Relaxed crystal structures

ScCoSn (P-62m), relaxed in r2SCAN:
{"group": "P-62m", "cell": {"a": 7.352, "c": 3.363}, "sites": [["Sc", "3g", 0.6086, 0, 0.5], ["Sn", "3f", 0.276, 0, 0], ["Co", "2c", "1/3", "2/3", 0], ["Co", "1b", 0, 0, 0.5]]}

YCoSn (P-62m), relaxed in r2SCAN:
{"group": "P-62m", "cell": {"a": 7.308, "c": 3.929}, "sites": [["Y", "3g", 0.5994, 0, 0.5], ["Sn", "3f", 0.2531, 0, 0], ["Co", "2c", "1/3", "2/3", 0], ["Co", "1b", 0, 0, 0.5]]}

LuCoGe (P-62m), relaxed in r2SCAN:
{"group": "P-62m", "cell": {"a": 6.801, "c": 3.824}, "sites": [["Lu", "3g", 0.586, 0, 0.5], ["Co", "3f", 0.2388, 0, 0], ["Ge", "2c", "1/3", "2/3", 0], ["Ge", "1b", 0, 0, 0.5]]}

LaCoGe (P-62m), relaxed in r2SCAN:
{"group": "P-62m", "cell": {"a": 7.332, "c": 4.163}, "sites": [["La", "3g", 0.5866, 0, 0.5], ["Co", "3f", 0.2269, 0, 0], ["Ge", "2c", "1/3", "2/3", 0], ["Ge", "1b", 0, 0, 0.5]]}
